Relaxed structures from a DFT study of Ni at the coincidence interface of Mo(110) with O-terminated α-quartz SiO2(0001)

They can include metastable forms and reference structures, such as a clean host or a free molecule. Learned potentials proposed many of the starting structures, and made any amorphous part.

A periodic cell (Mo100NiO72Si30, net moment 0.5 μB), relaxed in r2SCAN with the first 35 atoms held:
203
Lattice="-5.4572 7.7176 0 -11.8239 -5.1451 0 0.0711 -0.8247 23.7967" pbc="T T T"
Mo -11.497 -1.322 0.016
Mo -6.066 6.372 0.036
Mo -10.755 -3.882 0.142
Mo -14.227 -1.244 0.085
Mo -3.311 -1.147 0.101
Mo -9.755 1.146 0.109
Mo -10.728 4.047 0.104
Mo -8.928 -1.288 0.152
Mo -15.163 1.236 0.177
Mo -4.249 1.394 0.173
Mo -5.194 3.97 0.153
Si -12.531 -2.792 21.05
Si -7.523 -2.19 21.165
Si -2.848 -1.933 21.163
Si -14.877 1.474 21.179
Si -10.098 1.715 21.177
Si -5.642 1.717 21.191
O -11.284 -2.181 21.86
O -13.486 1.748 22.001
O -7.02 1.66 22.048
O -8.462 -3.113 22.134
O -4.182 -2.129 22.053
O -1.855 1.932 22.136
O -6.837 -1.115 22.19
O -10.925 0.724 22.181
O -9.459 2.805 22.216
O -1.784 -1.354 22.317
O -4.506 1.902 22.337
O -16.039 1.476 22.351
Mo -13.236 3.101 23.634
Mo -7.103 0.399 23.694
Mo -1.542 0.508 23.728
Mo -12.432 0.595 23.664
Mo -7.851 2.904 23.659
Mo -5.852 -2.061 23.792
Mo -11.583 2.619 2.145
Mo -11.581 -5.106 2.21
Mo -9.724 -2.566 2.226
Mo -13.32 0.014 2.233
Mo -10.663 0.044 2.247
Mo -5.203 0.036 2.209
Mo -14.246 2.587 2.201
Mo -8.794 2.592 2.159
Mo -6.119 2.615 2.205
Mo -3.338 2.595 2.225
Mo -9.714 5.157 2.217
Mo -7.018 5.18 2.212
Mo -12.466 -2.543 2.256
Mo -7.018 -2.514 2.253
Mo -7.889 -0.006 2.252
Mo -2.427 0.028 2.285
Mo -4.253 5.176 2.263
Mo -9.738 1.319 4.446
Mo -7.006 1.311 4.449
Mo -10.618 3.876 4.444
Mo -7.913 3.878 4.449
Mo -10.628 -3.839 4.477
Mo -14.265 -1.251 4.476
Mo -11.539 -1.278 4.484
Mo -6.078 -1.274 4.457
Mo -3.367 -1.258 4.465
Mo -8.83 -1.248 4.469
Mo -15.181 1.316 4.462
Mo -12.443 1.317 4.463
Mo -4.272 1.311 4.477
Mo -1.544 1.316 4.465
Mo -13.352 3.879 4.452
Mo -5.18 3.873 4.468
Mo -6.085 6.443 4.477
Mo -11.548 -5.1 6.683
Mo -9.721 -2.559 6.698
Mo -6.998 -2.554 6.674
Mo -12.451 -2.544 6.701
Mo -13.36 0.012 6.685
Mo -10.64 0.022 6.701
Mo -7.905 0.016 6.676
Mo -5.182 0.03 6.679
Mo -2.436 0.024 6.696
Mo -14.271 2.598 6.687
Mo -11.546 2.593 6.696
Mo -8.803 2.59 6.702
Mo -6.092 2.6 6.682
Mo -3.352 2.596 6.694
Mo -9.722 5.16 6.688
Mo -6.999 5.175 6.686
Mo -4.258 5.166 6.689
Mo -10.626 -3.813 8.933
Mo -14.287 -1.274 8.941
Mo -6.081 -1.312 8.889
Mo -3.398 -1.252 8.929
Mo -8.863 -1.24 8.906
Mo -15.186 1.322 8.898
Mo -12.444 1.305 8.885
Mo -9.7 1.303 8.946
Mo -6.953 1.303 8.945
Mo -4.214 1.293 8.889
Mo -10.617 3.87 8.942
Mo -7.925 3.891 8.949
Mo -5.173 3.91 8.924
Mo -6.085 6.459 8.867
Mo -11.57 -1.269 9.017
Mo -1.537 1.308 9.003
Mo -13.364 3.871 8.967
Mo -7.908 -0.019 10.934
Ni -5.184 0.012 10.872
Mo -11.505 -5.119 11.036
Mo -13.427 0.073 11.046
Mo -11.515 2.451 10.957
Mo -5.966 2.497 11.013
Mo -7.008 5.313 10.951
Mo -7.096 -2.374 11.067
Mo -14.225 2.581 11.135
Mo -4.289 5.215 11.121
Mo -9.573 -2.476 11.223
Mo -10.805 -0.032 11.221
Mo -2.28 0.018 11.151
Mo -3.568 2.513 11.161
Mo -9.728 5.037 11.25
Mo -8.79 2.795 11.26
O -4.181 -0.844 12.398
O -10.184 -4.114 12.499
O -14.71 -0.971 12.486
O -8.921 0.819 12.556
O -12.71 2.71 12.695
O -7.167 2.839 12.712
O -5.79 5.068 12.67
O -5.902 -2.796 12.759
O -12.435 -0.043 12.849
O -3.019 1.334 12.751
O -10.148 -1.372 12.885
O -0.626 0.136 12.856
Si -3.773 0.166 13.608
Si -13.589 -0.787 13.712
Si -9.298 -0.261 13.733
Si -11.948 3.726 13.709
Si -6.453 3.967 13.654
Si -11.148 -4.695 13.759
O -13.083 -2.185 14.297
O -15.738 1.778 14.289
O -8.003 -0.879 14.479
O -5.004 0.67 14.514
O -10.757 2.985 14.527
O -5.283 3.256 14.505
O -2.727 -0.543 14.61
O -7.514 4.624 14.663
O -7.57 -3.437 14.781
O -10.215 0.43 14.857
O -14.181 -0.059 15.019
O -11.458 -3.898 15.128
Si -5.389 1.94 15.432
Si -8.072 5.858 15.527
Si -7.799 -2.053 15.583
Si -15.207 1.031 15.612
Si -10.53 1.812 15.623
Si -12.491 -2.775 15.671
O -6.877 1.727 15.989
O -4.06 -2.312 16.057
O -4.644 5.522 16.382
O -9.107 -2.172 16.493
O -6.546 -1.758 16.537
O -11.854 1.589 16.488
O -11.67 -1.724 16.585
O -1.845 1.805 16.62
O -9.33 2.179 16.633
O -14.415 1.958 16.677
O -4.421 2.182 16.677
O -7.13 6.219 16.779
Si -5.118 -1.996 17.222
Si -7.871 1.892 17.244
Si -10.339 -1.899 17.488
Si -13.046 1.824 17.532
Si -3.082 2.304 17.541
Si -5.694 6.065 17.487
O -4.717 -0.629 17.97
O -11.549 -5.393 18.053
O -14.742 -1.327 18.073
O -7.796 0.538 18.131
O -7.474 3.14 18.186
O -10.556 4.489 18.267
O -10.119 -0.557 18.364
O -12.802 3.193 18.363
O -10.439 -3.126 18.512
O -13.093 0.596 18.576
O -5.816 5.073 18.742
O -3.25 1.37 18.839
Si -10.954 -4.463 19.218
Si -8.786 -0.169 19.204
Si -13.924 -0.599 19.266
Si -4.091 0.071 19.272
Si -11.535 3.664 19.256
Si -6.695 3.892 19.378
O -8.209 -1.513 19.871
O -10.871 2.36 19.918
O -12.982 -1.694 19.955
O -3.009 -0.876 19.98
O -15.192 2.582 20.044
O -5.656 2.943 20.15
O -12.141 -4.148 20.261
O -5.294 0.41 20.302
O -14.869 0.038 20.421
O -8.984 0.834 20.431
O -6.403 -3.127 20.514
O -7.748 4.435 20.478

A periodic cell (Mo100NiO72Si30, net moment 0.5 μB), relaxed in r2SCAN with the first 35 atoms held:
203
Lattice="-5.4572 7.7176 0 -11.8239 -5.1451 0 0.0711 -0.8247 23.7967" pbc="T T T"
Mo -11.497 -1.322 0.016
Mo -6.066 6.372 0.036
Mo -10.755 -3.882 0.142
Mo -14.227 -1.244 0.085
Mo -3.311 -1.147 0.101
Mo -9.755 1.146 0.109
Mo -10.728 4.047 0.104
Mo -8.928 -1.288 0.152
Mo -15.163 1.236 0.177
Mo -4.249 1.394 0.173
Mo -5.194 3.97 0.153
Si -12.531 -2.792 21.05
Si -7.523 -2.19 21.165
Si -2.848 -1.933 21.163
Si -14.877 1.474 21.179
Si -10.098 1.715 21.177
Si -5.642 1.717 21.191
O -11.284 -2.181 21.86
O -13.486 1.748 22.001
O -7.02 1.66 22.048
O -8.462 -3.113 22.134
O -4.182 -2.129 22.053
O -1.855 1.932 22.136
O -6.837 -1.115 22.19
O -10.925 0.724 22.181
O -9.459 2.805 22.216
O -1.784 -1.354 22.317
O -4.506 1.902 22.337
O -16.039 1.476 22.351
Mo -13.236 3.101 23.634
Mo -7.103 0.399 23.694
Mo -1.542 0.508 23.728
Mo -12.432 0.595 23.664
Mo -7.851 2.904 23.659
Mo -5.852 -2.061 23.792
Mo -11.586 2.621 2.147
Mo -11.582 -5.104 2.213
Mo -9.724 -2.566 2.228
Mo -13.322 0.013 2.231
Mo -10.666 0.044 2.247
Mo -5.203 0.038 2.212
Mo -14.249 2.584 2.2
Mo -8.795 2.591 2.16
Mo -6.121 2.619 2.207
Mo -3.338 2.593 2.227
Mo -9.716 5.157 2.219
Mo -7.02 5.182 2.213
Mo -12.469 -2.543 2.258
Mo -7.021 -2.511 2.253
Mo -7.89 -0.006 2.251
Mo -2.429 0.029 2.286
Mo -4.253 5.174 2.266
Mo -9.742 1.321 4.442
Mo -10.624 3.879 4.439
Mo -10.632 -3.842 4.47
Mo -14.269 -1.255 4.486
Mo -11.541 -1.28 4.482
Mo -6.08 -1.273 4.453
Mo -3.369 -1.256 4.471
Mo -8.835 -1.245 4.471
Mo -15.183 1.316 4.463
Mo -12.447 1.318 4.463
Mo -7.009 1.311 4.459
Mo -4.275 1.314 4.476
Mo -1.544 1.313 4.469
Mo -13.357 3.884 4.459
Mo -7.919 3.881 4.457
Mo -5.187 3.876 4.464
Mo -6.089 6.442 4.478
Mo -11.546 -5.105 6.688
Mo -9.731 -2.552 6.7
Mo -12.452 -2.546 6.703
Mo -7.001 -2.55 6.677
Mo -13.359 0.008 6.684
Mo -10.645 0.027 6.701
Mo -7.91 0.017 6.672
Mo -5.184 0.032 6.687
Mo -2.44 0.028 6.701
Mo -14.28 2.596 6.684
Mo -11.549 2.594 6.692
Mo -8.826 2.603 6.687
Mo -6.094 2.604 6.684
Mo -3.36 2.602 6.696
Mo -9.744 5.173 6.709
Mo -7 5.175 6.694
Mo -4.267 5.165 6.696
Mo -10.616 -3.815 8.93
Mo -14.28 -1.277 8.945
Mo -3.386 -1.26 8.94
Mo -8.872 -1.249 8.907
Mo -15.178 1.303 8.9
Mo -12.456 1.311 8.876
Mo -9.694 1.296 8.94
Mo -7.016 1.349 8.886
Mo -4.219 1.28 8.897
Mo -13.371 3.863 8.94
Mo -7.933 3.892 8.949
Mo -6.094 6.461 8.881
Mo -11.548 -1.251 9.022
Mo -6.14 -1.264 8.954
Mo -1.515 1.325 9.003
Mo -10.624 3.873 8.952
Mo -5.18 3.896 8.953
Ni -7.917 0.017 10.887
Mo -5.18 0.046 10.919
Mo -11.481 -5.125 11.024
Mo -5.995 2.409 11.022
Mo -11.545 2.472 10.964
Mo -7.026 5.325 10.951
Mo -7.118 -2.461 11.067
Mo -13.407 0.07 11.055
Mo -14.239 2.574 11.139
Mo -4.308 5.194 11.122
Mo -9.527 -2.46 11.188
Mo -10.801 0.034 11.208
Mo -2.268 0.077 11.182
Mo -3.528 2.526 11.201
Mo -8.844 2.69 11.261
Mo -9.782 4.937 11.275
O -10.196 -4.108 12.501
O -14.706 -0.973 12.488
O -4.128 -0.849 12.491
O -8.871 0.838 12.468
O -12.736 2.712 12.715
O -7.188 2.845 12.682
O -5.815 5.069 12.675
O -5.92 -2.793 12.794
O -10.093 -1.321 12.807
O -0.631 0.124 12.832
O -2.979 1.364 12.832
O -12.434 -0.034 12.865
Si -6.47 3.952 13.644
Si -13.585 -0.785 13.719
Si -9.219 -0.224 13.658
Si -3.692 0.18 13.691
Si -11.969 3.722 13.732
Si -11.159 -4.702 13.75
O -13.055 -2.177 14.291
O -15.746 1.772 14.285
O -7.954 -0.883 14.422
O -10.769 2.989 14.541
O -5.298 3.224 14.48
O -4.936 0.651 14.601
O -2.638 -0.548 14.662
O -7.52 4.595 14.677
O -7.585 -3.44 14.809
O -10.136 0.455 14.798
O -14.202 -0.078 15.022
O -11.484 -3.921 15.127
Si -5.39 1.942 15.456
Si -7.795 -2.028 15.567
Si -15.213 1.029 15.61
Si -10.513 1.795 15.606
Si -8.057 5.83 15.554
Si -12.502 -2.785 15.672
O -4.071 -2.297 16.042
O -6.887 1.713 15.984
O -4.648 5.523 16.383
O -9.117 -2.108 16.46
O -6.552 -1.739 16.537
O -11.843 1.517 16.456
O -11.685 -1.745 16.601
O -1.887 1.812 16.595
O -9.338 2.181 16.642
O -14.4 1.945 16.668
O -4.461 2.244 16.718
O -7.14 6.157 16.832
Si -5.119 -1.976 17.216
Si -7.874 1.895 17.246
Si -10.337 -1.894 17.482
Si -13.021 1.804 17.509
Si -3.095 2.324 17.547
Si -5.685 6.053 17.507
O -4.708 -0.607 17.958
O -11.551 -5.392 18.05
O -14.728 -1.311 18.074
O -7.805 0.544 18.138
O -7.461 3.148 18.176
O -12.76 3.184 18.317
O -10.545 4.519 18.274
O -10.128 -0.561 18.376
O -10.402 -3.14 18.488
O -13.078 0.603 18.584
O -3.245 1.381 18.841
O -5.783 5.07 18.77
Si -10.942 -4.461 19.21
Si -8.791 -0.17 19.208
Si -11.522 3.668 19.244
Si -13.911 -0.59 19.27
Si -4.086 0.079 19.27
Si -6.688 3.894 19.379
O -8.207 -1.513 19.87
O -10.853 2.367 19.91
O -12.975 -1.69 19.957
O -3.01 -0.873 19.981
O -15.186 2.58 20.041
O -12.13 -4.137 20.249
O -5.656 2.94 20.151
O -5.291 0.411 20.3
O -14.862 0.038 20.424
O -8.984 0.827 20.44
O -6.417 -3.139 20.507
O -7.748 4.437 20.472

A periodic cell (Mo100NiO72Si30), relaxed in r2SCAN with the first 35 atoms held:
203
Lattice="-5.4572 7.7176 0 -11.8239 -5.1451 0 0.0711 -0.8247 23.7967" pbc="T T T"
Mo -11.497 -1.322 0.016
Mo -6.066 6.372 0.036
Mo -10.755 -3.882 0.142
Mo -14.227 -1.244 0.085
Mo -3.311 -1.147 0.101
Mo -9.755 1.146 0.109
Mo -10.728 4.047 0.104
Mo -8.928 -1.288 0.152
Mo -15.163 1.236 0.177
Mo -4.249 1.394 0.173
Mo -5.194 3.97 0.153
Si -12.531 -2.792 21.05
Si -7.523 -2.19 21.165
Si -2.848 -1.933 21.163
Si -14.877 1.474 21.179
Si -10.098 1.715 21.177
Si -5.642 1.717 21.191
O -11.284 -2.181 21.86
O -13.486 1.748 22.001
O -7.02 1.66 22.048
O -8.462 -3.113 22.134
O -4.182 -2.129 22.053
O -1.855 1.932 22.136
O -6.837 -1.115 22.19
O -10.925 0.724 22.181
O -9.459 2.805 22.216
O -1.784 -1.354 22.317
O -4.506 1.902 22.337
O -16.039 1.476 22.351
Mo -13.236 3.101 23.634
Mo -7.103 0.399 23.694
Mo -1.542 0.508 23.728
Mo -12.432 0.595 23.664
Mo -7.851 2.904 23.659
Mo -5.852 -2.061 23.792
Mo -11.6 2.611 2.146
Mo -11.592 -5.111 2.215
Mo -9.738 -2.574 2.232
Mo -13.335 0.005 2.237
Mo -10.679 0.037 2.247
Mo -5.216 0.03 2.206
Mo -14.261 2.579 2.203
Mo -8.807 2.583 2.153
Mo -6.132 2.609 2.205
Mo -3.347 2.586 2.229
Mo -9.727 5.151 2.215
Mo -7.03 5.174 2.208
Mo -12.478 -2.55 2.253
Mo -7.035 -2.52 2.253
Mo -7.905 -0.013 2.251
Mo -2.438 0.02 2.284
Mo -4.264 5.169 2.265
Mo -9.769 1.303 4.446
Mo -10.65 3.86 4.437
Mo -7.938 3.866 4.447
Mo -10.655 -3.851 4.478
Mo -14.29 -1.267 4.487
Mo -11.567 -1.29 4.492
Mo -8.86 -1.262 4.471
Mo -6.109 -1.29 4.452
Mo -3.391 -1.27 4.458
Mo -15.206 1.301 4.475
Mo -12.478 1.303 4.47
Mo -7.033 1.299 4.45
Mo -4.298 1.298 4.469
Mo -1.563 1.297 4.477
Mo -13.384 3.866 4.463
Mo -5.207 3.86 4.458
Mo -6.105 6.428 4.476
Mo -11.575 -5.14 6.699
Mo -12.483 -2.573 6.719
Mo -9.769 -2.581 6.722
Mo -7.036 -2.581 6.669
Mo -13.404 -0.007 6.702
Mo -10.691 0.005 6.712
Mo -7.954 -0.013 6.678
Mo -5.215 0.006 6.676
Mo -2.471 0.005 6.69
Mo -14.328 2.582 6.709
Mo -11.594 2.568 6.696
Mo -8.865 2.57 6.682
Mo -6.128 2.574 6.669
Mo -3.402 2.582 6.688
Mo -9.767 5.129 6.667
Mo -7.033 5.144 6.678
Mo -4.305 5.148 6.711
Mo -3.425 -1.352 8.905
Mo -8.896 -1.255 8.906
Mo -6.113 -1.33 8.887
Mo -4.271 1.24 8.877
Mo -15.24 1.284 8.932
Mo -12.524 1.3 8.921
Mo -9.778 1.276 8.943
Mo -7.058 1.305 8.893
Mo -1.541 1.33 8.913
Mo -10.662 3.83 8.935
Mo -7.98 3.834 8.933
Mo -5.217 3.875 8.931
Mo -6.186 6.428 8.895
Mo -10.674 -3.858 9.024
Mo -14.32 -1.303 8.96
Mo -13.426 3.838 8.967
Mo -11.588 -1.277 9.051
Ni -2.563 0.033 10.764
Mo -11.669 -5.258 10.99
Mo -7.131 -2.502 11.016
Mo -7.82 -0.007 11.002
Mo -5.35 -0.036 11.002
Mo -5.99 2.49 10.977
Mo -13.513 0.065 11.067
Mo -11.56 2.469 11.066
Mo -7.083 5.148 11.065
Mo -4.347 5.163 11.143
Mo -10.893 -0.059 11.228
Mo -8.973 2.441 11.214
Mo -3.552 2.443 11.181
Mo -9.643 5.193 11.167
Mo -9.552 -2.542 11.29
Mo -14.291 2.598 11.295
O -7.262 3.319 12.437
O -14.743 -1.073 12.506
O -11.371 4.462 12.534
O -4.497 -1.013 12.641
O -2.933 1.081 12.559
O -12.056 -4.728 12.802
O -10.02 -1.194 12.814
O -12.427 -0.252 12.79
O -8.536 0.932 12.757
O -12.769 2.415 12.848
O -5.757 5.271 12.804
O -9.65 -3.853 12.894
Si -3.626 0.012 13.567
Si -6.401 4.051 13.649
Si -13.59 -0.922 13.708
Si -11.952 3.501 13.739
Si -10.82 -4.55 13.811
Si -9.115 -0.215 13.758
O -13.095 -2.31 14.325
O -15.589 1.796 14.306
O -5.294 3.059 14.252
O -2.502 -0.762 14.427
O -7.886 -0.982 14.472
O -10.682 2.879 14.532
O -4.661 0.612 14.659
O -7.441 -3.515 14.833
O -10.065 0.373 14.916
O -7.375 4.466 14.854
O -14.147 -0.145 15.002
O -11.318 -3.887 15.212
Si -5.253 1.905 15.39
Si -7.969 5.797 15.545
Si -7.723 -2.127 15.604
Si -15.121 0.992 15.606
Si -12.425 -2.822 15.703
Si -10.407 1.754 15.666
O -3.995 -2.279 16.044
O -6.717 1.628 15.999
O -4.6 5.528 16.356
O -9.059 -2.228 16.477
O -6.498 -1.799 16.583
O -11.633 -1.709 16.578
O -11.719 1.535 16.551
O -9.184 2.178 16.619
O -4.321 2.399 16.59
O -1.771 1.769 16.679
O -14.3 1.874 16.683
O -7.078 6.255 16.804
Si -5.046 -1.991 17.228
Si -7.727 1.874 17.234
Si -10.287 -1.894 17.463
Si -3.025 2.359 17.527
Si -5.625 6.086 17.483
Si -12.942 1.805 17.554
O -11.461 -5.375 18.035
O -14.641 -1.274 18.049
O -4.663 -0.608 17.956
O -7.337 3.152 18.137
O -7.701 0.552 18.171
O -10.038 -0.529 18.297
O -12.729 3.219 18.318
O -10.463 4.506 18.292
O -10.412 -3.086 18.53
O -13.001 0.633 18.658
O -3.293 1.432 18.817
O -5.748 5.109 18.754
Si -10.921 -4.436 19.219
Si -8.742 -0.153 19.195
Si -11.487 3.69 19.249
Si -13.874 -0.567 19.281
Si -4.077 0.104 19.269
Si -6.639 3.923 19.368
O -8.212 -1.508 19.878
O -10.859 2.376 19.923
O -12.969 -1.681 19.976
O -3.004 -0.826 20.015
O -15.172 2.607 20.064
O -12.134 -4.136 20.24
O -5.638 2.975 20.188
O -5.302 0.425 20.282
O -14.865 0.048 20.408
O -8.985 0.84 20.422
O -7.745 4.463 20.424
O -6.395 -3.108 20.5

A periodic cell (Mo100NiO72Si30), relaxed in r2SCAN with the first 35 atoms held:
203
Lattice="-5.4572 7.7176 0 -11.8239 -5.1451 0 0.0711 -0.8247 23.7967" pbc="T T T"
Mo -11.497 -1.322 0.016
Mo -6.066 6.372 0.036
Mo -10.755 -3.882 0.142
Mo -14.227 -1.244 0.085
Mo -3.311 -1.147 0.101
Mo -9.755 1.146 0.109
Mo -10.728 4.047 0.104
Mo -8.928 -1.288 0.152
Mo -15.163 1.236 0.177
Mo -4.249 1.394 0.173
Mo -5.194 3.97 0.153
Si -12.531 -2.792 21.05
Si -7.523 -2.19 21.165
Si -2.848 -1.933 21.163
Si -14.877 1.474 21.179
Si -10.098 1.715 21.177
Si -5.642 1.717 21.191
O -11.284 -2.181 21.86
O -13.486 1.748 22.001
O -7.02 1.66 22.048
O -8.462 -3.113 22.134
O -4.182 -2.129 22.053
O -1.855 1.932 22.136
O -6.837 -1.115 22.19
O -10.925 0.724 22.181
O -9.459 2.805 22.216
O -1.784 -1.354 22.317
O -4.506 1.902 22.337
O -16.039 1.476 22.351
Mo -13.236 3.101 23.634
Mo -7.103 0.399 23.694
Mo -1.542 0.508 23.728
Mo -12.432 0.595 23.664
Mo -7.851 2.904 23.659
Mo -5.852 -2.061 23.792
Mo -11.587 2.622 2.144
Mo -11.578 -5.104 2.211
Mo -9.724 -2.565 2.226
Mo -13.322 0.016 2.23
Mo -10.666 0.045 2.245
Mo -7.889 -0.002 2.248
Mo -5.2 0.038 2.21
Mo -14.248 2.589 2.199
Mo -8.793 2.595 2.156
Mo -6.118 2.619 2.204
Mo -3.338 2.595 2.226
Mo -9.713 5.159 2.215
Mo -7.017 5.185 2.212
Mo -12.467 -2.541 2.257
Mo -7.018 -2.51 2.251
Mo -2.424 0.03 2.283
Mo -4.25 5.176 2.265
Mo -9.738 1.324 4.435
Mo -10.622 3.88 4.437
Mo -7.913 3.884 4.446
Mo -10.63 -3.834 4.477
Mo -14.263 -1.253 4.486
Mo -11.543 -1.276 4.48
Mo -6.077 -1.271 4.45
Mo -3.364 -1.253 4.464
Mo -8.831 -1.244 4.464
Mo -15.176 1.318 4.468
Mo -12.449 1.322 4.461
Mo -7.006 1.313 4.451
Mo -4.268 1.317 4.472
Mo -1.544 1.313 4.458
Mo -13.361 3.891 4.461
Mo -5.182 3.877 4.464
Mo -6.083 6.449 4.478
Mo -11.539 -5.087 6.691
Mo -6.997 -2.551 6.672
Mo -12.447 -2.535 6.713
Mo -9.741 -2.527 6.72
Mo -13.342 0.009 6.697
Mo -10.637 0.034 6.675
Mo -7.906 0.017 6.668
Mo -5.178 0.035 6.679
Mo -2.428 0.038 6.695
Mo -14.28 2.604 6.689
Mo -11.548 2.603 6.683
Mo -8.818 2.606 6.68
Mo -6.089 2.608 6.678
Mo -3.353 2.608 6.697
Mo -9.722 5.167 6.682
Mo -6.991 5.177 6.685
Mo -4.262 5.179 6.69
Mo -10.599 -3.8 8.936
Mo -14.302 -1.268 8.908
Mo -8.857 -1.253 8.905
Mo -6.064 -1.282 8.896
Ni -11.565 -1.186 8.942
Mo -3.355 -1.248 8.911
Mo -15.174 1.312 8.896
Mo -12.462 1.307 8.87
Mo -9.736 1.275 8.898
Mo -7.019 1.334 8.892
Mo -4.212 1.285 8.891
Mo -13.368 3.879 8.944
Mo -10.621 3.866 8.938
Mo -7.927 3.891 8.941
Mo -5.173 3.903 8.938
Mo -6.08 6.476 8.866
Mo -1.489 1.379 9.013
Mo -7.9 -0.008 10.938
Mo -5.193 0.037 10.936
Mo -6.998 5.33 10.932
Mo -11.47 -5.11 11.009
Mo -13.379 0.027 10.989
Mo -11.507 2.421 10.954
Mo -5.974 2.433 11.035
Mo -7.116 -2.405 11.091
Mo -14.209 2.584 11.142
Mo -4.286 5.203 11.113
Mo -9.545 -2.51 11.213
Mo -10.767 0.034 11.195
Mo -2.251 0.093 11.167
Mo -3.517 2.545 11.192
Mo -8.783 2.774 11.26
Mo -9.764 4.963 11.253
O -10.189 -4.143 12.51
O -14.707 -0.965 12.482
O -4.114 -0.842 12.489
O -8.96 0.801 12.556
O -12.704 2.673 12.703
O -7.188 2.842 12.713
O -5.801 5.065 12.661
O -5.892 -2.83 12.776
O -12.418 -0.061 12.814
O -0.639 0.126 12.814
O -2.969 1.374 12.816
O -10.15 -1.398 12.856
Si -6.46 3.966 13.648
Si -11.176 -4.714 13.748
Si -13.574 -0.77 13.696
Si -9.314 -0.299 13.727
Si -3.684 0.196 13.683
Si -11.942 3.688 13.717
O -13.071 -2.161 14.297
O -15.788 1.753 14.296
O -8.008 -0.913 14.462
O -10.748 2.946 14.528
O -5.289 3.247 14.492
O -4.934 0.67 14.58
O -2.638 -0.523 14.669
O -7.51 4.623 14.67
O -7.556 -3.468 14.795
O -10.216 0.388 14.869
O -14.164 -0.03 14.997
O -11.496 -3.916 15.114
Si -5.383 1.952 15.45
Si -7.796 -2.075 15.578
Si -15.208 1.031 15.611
Si -10.525 1.777 15.628
Si -8.049 5.849 15.554
Si -12.504 -2.775 15.667
O -4.058 -2.293 16.047
O -6.878 1.716 15.981
O -4.624 5.505 16.403
O -9.107 -2.194 16.484
O -6.548 -1.759 16.532
O -11.852 1.566 16.491
O -11.671 -1.746 16.594
O -1.877 1.817 16.602
O -9.328 2.156 16.638
O -14.412 1.963 16.67
O -4.452 2.236 16.714
O -7.122 6.169 16.826
Si -5.117 -1.987 17.217
Si -7.862 1.891 17.245
Si -10.331 -1.909 17.485
Si -13.044 1.827 17.529
Si -3.091 2.32 17.55
Si -5.672 6.05 17.509
O -4.717 -0.619 17.966
O -11.541 -5.392 18.05
O -14.73 -1.315 18.08
O -7.78 0.545 18.144
O -7.46 3.151 18.171
O -10.104 -0.558 18.347
O -10.548 4.499 18.264
O -12.792 3.2 18.35
O -10.429 -3.125 18.522
O -13.095 0.611 18.588
O -3.247 1.374 18.84
O -5.786 5.073 18.776
Si -10.951 -4.463 19.22
Si -8.78 -0.169 19.202
Si -13.916 -0.591 19.274
Si -4.089 0.074 19.272
Si -11.528 3.669 19.251
Si -6.69 3.894 19.379
O -8.21 -1.514 19.872
O -10.866 2.365 19.916
O -12.973 -1.689 19.958
O -3.009 -0.876 19.979
O -15.189 2.58 20.044
O -5.659 2.937 20.149
O -12.141 -4.147 20.259
O -5.291 0.409 20.304
O -14.866 0.035 20.43
O -8.988 0.831 20.43
O -6.403 -3.125 20.51
O -7.75 4.435 20.473
